Relaxed structures: Pm-3m RuAl(100) on P-6m2 InSe(0001)

5 cells of RuAl(100) on 3 of InSe(0001), with [011] along [11-20]; the film is strained by −0.7% and −4.4% in the plane and +3.0% along its normal. The learned potential PET-MAD placed the film on the substrate, for up to three pairs of terminations. DFT then relaxed up to 6 Å on each side of the interface, with the rest of the substrate held and the rest of the film rigid, and the same atoms of each slab alone.

The interface (20 Al, 24 In, 20 Ru and 24 Se atoms), relaxed in r2SCAN+rVV10:
88
Lattice="4.026 0 0 -2.013 10.4598 0 0 0 56" pbc="T T F"
Se 0.005 0.007 6.581
Se 2.018 3.493 6.581
Se 0.005 6.98 6.581
In 0.005 2.331 7.852
In 2.018 5.817 7.852
In 0.005 9.304 7.852
In 0 2.324 10.642
In 2.013 5.811 10.642
In 0 9.298 10.642
Se 0 0 11.91
Se 2.013 3.487 11.91
Se 0 6.973 11.91
Se 2.013 1.162 15.031
Se 0 4.649 15.031
Se 2.013 8.135 15.031
In 0 0 16.299
In 2.013 3.487 16.299
In 0 6.973 16.299
In 0 0 19.087
In 2.013 3.487 19.087
In 0 6.973 19.087
Se 2.013 1.162 20.355
Se 0 4.649 20.355
Se 2.013 8.135 20.355
Se 0 0 23.477
Se 2.013 3.487 23.477
Se 0 6.973 23.477
In 0 2.324 24.744
In 2.013 5.811 24.744
In 0 9.298 24.744
In 0 2.324 27.532
In 2.013 5.811 27.532
In 0 9.298 27.532
Se 0 0 28.8
Se 2.013 3.487 28.8
Se 0 6.973 28.8
Se 2.013 1.162 31.922
Se 0 4.649 31.922
Se 2.013 8.135 31.922
In 2.002 3.477 33.081
In -1.951 10.442 33.239
In -0.009 6.994 33.291
In 0.234 10.453 35.486
In 1.836 2.934 35.802
In -0.278 6.888 36.224
Se -0.315 4.344 37.007
Se 1.752 8.557 37.001
Se 0.499 1.214 37.626
Ru 0.73 7.481 38.928
Ru 0.684 3.269 38.959
Ru 2.767 5.505 38.977
Ru -1.334 9.644 38.978
Ru 2.598 1.217 39.118
Al 2.709 3.359 40.491
Al 0.715 5.415 40.494
Al -1.306 7.534 40.517
Al 0.692 9.569 40.51
Al 0.619 1.241 40.641
Ru 0.692 3.35 42.05
Ru 2.709 5.427 42.032
Ru 0.694 7.505 42.038
Ru 2.671 1.24 42.081
Ru -1.325 9.592 42.059
Al 0.672 1.241 43.592
Al 2.702 3.338 43.582
Al 0.692 5.426 43.58
Al -1.321 7.506 43.581
Al 0.687 9.601 43.584
Ru 2.7 1.239 45.112
Ru 0.687 3.331 45.112
Ru 2.7 5.423 45.112
Ru 0.687 7.515 45.112
Ru -1.326 9.607 45.112
Al 0.687 1.239 46.609
Al 2.7 3.331 46.609
Al 0.687 5.423 46.609
Al -1.326 7.514 46.609
Al 0.687 9.607 46.609
Ru 2.699 1.236 48.162
Ru 0.686 3.328 48.162
Ru 2.699 5.42 48.162
Ru 0.686 7.512 48.162
Ru -1.327 9.604 48.162
Al 0.687 1.239 49.502
Al 2.7 3.331 49.502
Al 0.687 5.423 49.502
Al -1.326 7.515 49.502
Al 0.687 9.607 49.502

The strained slab of Pm-3m RuAl(100) alone (20 Al and 20 Ru atoms), relaxed in r2SCAN+rVV10:
40
Lattice="4.026 0 0 -2.013 10.4598 0 0 0 24" pbc="T T F"
Ru 2.459 1.248 6.793
Ru 0.86 3.296 6.797
Ru 2.585 5.457 6.809
Ru 0.617 7.498 6.807
Ru -1.138 9.549 6.801
Al 0.563 1.213 8.275
Al 2.775 3.348 8.276
Al 0.629 5.409 8.282
Al -1.364 7.492 8.299
Al 0.77 9.585 8.283
Ru 2.643 1.23 9.769
Ru 0.708 3.311 9.774
Ru 2.67 5.412 9.785
Ru 0.664 7.501 9.789
Ru -1.3 9.594 9.776
Al 0.653 1.223 11.306
Al 2.703 3.32 11.306
Al 0.666 5.405 11.31
Al -1.343 7.503 11.313
Al 0.693 9.598 11.307
Ru 2.687 1.226 12.822
Ru 0.675 3.318 12.822
Ru 2.687 5.41 12.822
Ru 0.675 7.502 12.822
Ru -1.338 9.594 12.822
Al 0.674 1.226 14.318
Al 2.687 3.318 14.318
Al 0.674 5.41 14.318
Al -1.339 7.502 14.318
Al 0.674 9.594 14.318
Ru 2.686 1.223 15.872
Ru 0.673 3.315 15.872
Ru 2.686 5.407 15.872
Ru 0.673 7.499 15.872
Ru -1.34 9.591 15.872
Al 0.674 1.226 17.212
Al 2.687 3.318 17.212
Al 0.674 5.41 17.212
Al -1.339 7.502 17.212
Al 0.674 9.594 17.212

The interface (20 Al, 24 In, 20 Ru and 24 Se atoms), relaxed in r2SCAN+rVV10:
88
Lattice="4.026 0 0 -2.013 10.4598 0 0 0 57.6" pbc="T T F"
Se 0.005 0.007 6.903
Se 2.018 3.493 6.903
Se 0.005 6.98 6.903
In 0.005 2.331 8.175
In 2.018 5.817 8.175
In 0.005 9.304 8.175
In 0 2.324 10.964
In 2.013 5.811 10.964
In 0 9.298 10.964
Se 0 0 12.232
Se 2.013 3.487 12.232
Se 0 6.973 12.232
Se 2.013 1.162 15.353
Se 0 4.649 15.353
Se 2.013 8.135 15.353
In 0 0 16.621
In 2.013 3.487 16.621
In 0 6.973 16.621
In 0 0 19.409
In 2.013 3.487 19.409
In 0 6.973 19.409
Se 2.013 1.162 20.677
Se 0 4.649 20.677
Se 2.013 8.135 20.677
Se 0 0 23.799
Se 2.013 3.487 23.799
Se 0 6.973 23.799
In 0 2.324 25.067
In 2.013 5.811 25.067
In 0 9.298 25.067
In 0 2.324 27.855
In 2.013 5.811 27.855
In 0 9.298 27.855
Se 0 0 29.122
Se 2.013 3.487 29.122
Se 0 6.973 29.122
Se 2.013 1.162 32.244
Se 0 4.649 32.244
Se 2.013 8.135 32.244
In 4.016 0.03 33.544
In 2.013 3.477 33.477
In -0.001 6.978 33.494
In 2.103 3.338 36.252
In 0.06 6.962 36.289
In -1.851 10.322 36.384
Se 0.087 4.571 37.539
Se 2.158 1.165 37.773
Se 2.069 7.894 37.802
Al 0.093 4.587 40.199
Al 2.112 2.439 40.28
Al 2.102 6.723 40.26
Al 0.092 0.381 40.424
Al 0.09 8.796 40.41
Ru 0.096 2.505 41.636
Ru 2.106 4.584 41.59
Ru 0.091 6.67 41.63
Ru 2.106 0.399 41.761
Ru 2.104 8.772 41.755
Al 2.107 2.518 43.212
Al 0.093 4.591 43.182
Al 2.104 6.657 43.206
Al 0.093 0.429 43.272
Al 0.091 8.745 43.268
Ru 2.106 0.41 44.79
Ru 0.093 2.515 44.769
Ru 2.106 4.589 44.758
Ru 0.092 6.664 44.769
Ru 2.105 8.765 44.788
Al 0.092 0.405 46.287
Al 2.105 2.497 46.287
Al 0.092 4.589 46.287
Al 2.105 6.681 46.287
Al 0.092 8.773 46.287
Ru 2.106 0.405 47.806
Ru 0.093 2.497 47.806
Ru 2.106 4.589 47.806
Ru 0.093 6.681 47.806
Ru 2.106 8.773 47.806
Al 0.093 0.404 49.316
Al 2.106 2.496 49.316
Al 0.093 4.588 49.316
Al 2.106 6.68 49.316
Al 0.093 8.772 49.316
Ru 2.107 0.405 50.777
Ru 0.094 2.497 50.777
Ru 2.107 4.589 50.777
Ru 0.094 6.681 50.777
Ru 2.107 8.773 50.777

The strained slab of Pm-3m RuAl(100) alone (20 Al and 20 Ru atoms), relaxed in r2SCAN+rVV10:
40
Lattice="4.026 0 0 -2.013 10.4598 0 0 0 24" pbc="T T F"
Al 0.09 0.425 6.803
Al 2.103 2.517 6.802
Al 0.09 4.609 6.802
Al 2.103 6.701 6.803
Al 0.09 8.793 6.802
Ru 2.103 0.425 8.092
Ru 0.09 2.517 8.092
Ru 2.103 4.609 8.092
Ru 0.09 6.701 8.092
Ru 2.103 8.793 8.091
Al 0.09 0.425 9.659
Al 2.103 2.517 9.659
Al 0.09 4.609 9.659
Al 2.103 6.701 9.659
Al 0.09 8.793 9.659
Ru 2.103 0.425 11.193
Ru 0.09 2.517 11.192
Ru 2.103 4.609 11.192
Ru 0.09 6.701 11.192
Ru 2.103 8.793 11.192
Al 0.09 0.425 12.705
Al 2.103 2.517 12.705
Al 0.09 4.609 12.705
Al 2.103 6.701 12.705
Al 0.09 8.793 12.705
Ru 2.104 0.425 14.224
Ru 0.091 2.517 14.224
Ru 2.104 4.609 14.224
Ru 0.091 6.701 14.224
Ru 2.104 8.793 14.224
Al 0.092 0.424 15.735
Al 2.105 2.516 15.735
Al 0.092 4.608 15.735
Al 2.105 6.7 15.735
Al 0.092 8.792 15.735
Ru 2.106 0.425 17.195
Ru 0.093 2.517 17.195
Ru 2.106 4.609 17.195
Ru 0.092 6.701 17.195
Ru 2.106 8.793 17.195
